Relaxed surfaces of PrAg2Sn2 (I4/mmm)

Miller indices refer to the conventional cell with roughly a = 4.5 Å, c = 11.5 Å. A slab's termination, or an adsorbate's site, needn't be the most stable one. Unless it was free, the lattice is the bulk crystal's, which may come from another functional.

A (103) slab (10 Ag, 5 Pr and 10 Sn atoms), relaxed in r2SCAN+rVV10:
25
Lattice="4.4876 0 0 -2.2438 8.9601 0 0 0 28.8883" pbc="T T F"
Ag 2.244 2.156 8.27
Sn 0 8.26 8.305
Sn 0 3.612 8.376
Pr 2.244 5.991 8.917
Ag 0 0.702 9.046
Ag 0 7.383 11.013
Sn 0 4.627 11.054
Pr 2.244 2.218 11.48
Sn 2.244 8.69 11.699
Ag 2.244 5.883 12.229
Ag 0 4.129 13.791
Sn 0 1.356 13.991
Pr 0 7.806 14.444
Sn 2.244 5.297 14.898
Ag 2.244 2.523 15.097
Ag 0 0.769 16.66
Sn 2.244 6.922 17.189
Pr 0 4.434 17.409
Sn 2.244 2.025 17.834
Ag 0 8.229 17.876
Ag 2.244 5.951 19.842
Pr 0 0.661 19.971
Sn 2.244 3.04 20.512
Ag 0 4.496 20.618
Sn 0 7.352 20.584

A (001) slab (12 Ag, 6 Pr and 12 Sn atoms), relaxed in r2SCAN+rVV10:
30
Lattice="6.3464 0 0 0 6.3464 0 0 0 33.3013" pbc="T T F"
Ag 1.587 1.587 8.682
Ag 1.587 4.76 8.682
Sn 5.756 0 9.152
Sn 3.764 3.173 9.152
Pr 3.127 0 11.081
Pr 0.046 3.173 11.081
Sn 6.33 0 12.018
Sn 3.189 3.173 12.018
Ag 1.587 1.587 13.709
Ag 4.76 1.587 13.708
Ag 1.587 4.76 13.709
Ag 4.76 4.76 13.708
Sn 3.169 0 15.273
Sn 0.004 3.173 15.273
Pr 6.331 0 16.651
Pr 3.189 3.173 16.651
Sn 3.169 0 18.029
Sn 0.004 3.173 18.029
Ag 1.587 1.587 19.593
Ag 4.76 1.587 19.593
Ag 1.587 4.76 19.593
Ag 4.76 4.76 19.593
Sn 6.33 0 21.283
Sn 3.189 3.173 21.283
Pr 3.127 0 22.22
Pr 0.046 3.173 22.22
Sn 5.756 0 24.149
Sn 3.764 3.173 24.149
Ag 1.587 1.587 24.619
Ag 1.587 4.76 24.619

A (104) slab (18 Ag, 9 Pr and 18 Sn atoms), relaxed in r2SCAN+rVV10 with the first 20 atoms held:
45
Lattice="4.4876 0 0 0 21.4967 0 0 0 26.8397" pbc="T T F"
Sn 2.244 9.139 11.484
Ag 2.244 1.133 11.568
Pr 0 6.508 11.568
Ag 2.244 11.882 11.568
Sn 2.244 3.876 11.652
Sn 0 18.014 12.718
Ag 0 10.008 12.803
Pr 2.244 15.382 12.803
Ag 0 20.756 12.803
Sn 0 12.751 12.887
Pr 0 2.76 14.037
Sn 2.244 5.392 13.953
Ag 2.244 8.134 14.037
Ag 2.244 18.883 14.037
Sn 2.244 0.129 14.122
Sn 0 14.266 15.187
Ag 0 6.261 15.272
Pr 2.244 11.635 15.272
Ag 0 17.009 15.272
Sn 0 9.004 15.356
Sn 0 4.082 7.945
Ag 0 6.808 8.389
Pr 2.244 1.897 8.479
Sn 2.244 8.182 8.822
Sn 2.244 12.881 8.97
Ag 2.244 5.252 9.153
Pr 0 10.563 9.438
Ag 2.244 15.57 9.612
Sn 0 0.067 9.981
Sn 0 16.953 10.041
Ag 0 13.966 10.312
Ag 0 2.882 10.548
Pr 2.244 19.314 10.665
Ag 2.244 15.376 16.214
Pr 0 20.299 16.201
Ag 2.244 4.19 16.544
Sn 2.244 1.209 16.751
Sn 2.244 18.006 16.801
Ag 0 2.589 17.234
Pr 2.244 7.575 17.418
Ag 0 12.836 17.607
Sn 0 5.277 17.885
Sn 0 9.927 18.066
Ag 2.244 11.34 18.403
Sn 2.244 14.149 18.655

A (116) slab (14 Ag, 7 Pr and 14 Sn atoms), relaxed in r2SCAN+rVV10:
35
Lattice="6.3464 0 0 0 11.207 0 0 0 26.6157" pbc="T T F"
Sn 0 4.015 7.982
Sn 0 8.798 8.399
Ag 1.38 6.44 8.559
Ag 4.966 6.44 8.559
Pr 0 0.796 8.736
Sn 3.173 1.07 9.209
Ag 1.666 3.275 10.079
Ag 4.68 3.275 10.079
Pr 3.173 9.072 10.063
Sn 3.173 5.529 10.324
Sn 0 9.686 11.109
Ag 1.703 0.655 11.645
Ag 4.644 0.655 11.645
Pr 0 6.283 11.601
Sn 0 2.753 12.18
Sn 3.173 6.982 12.706
Pr 3.173 3.546 13.308
Ag 1.567 9.149 13.308
Ag 4.779 9.149 13.308
Sn 3.173 0.109 13.909
Sn 0 4.338 14.435
Pr 0 0.808 15.015
Ag 1.703 6.437 14.97
Ag 4.644 6.437 14.97
Sn 0 8.612 15.507
Sn 3.173 1.563 16.292
Ag 1.666 3.817 16.536
Ag 4.68 3.817 16.536
Pr 3.173 9.227 16.553
Sn 3.173 6.022 17.406
Pr 0 6.296 17.88
Ag 1.38 0.651 18.056
Ag 4.966 0.651 18.056
Sn 0 9.501 18.217
Sn 0 3.077 18.634
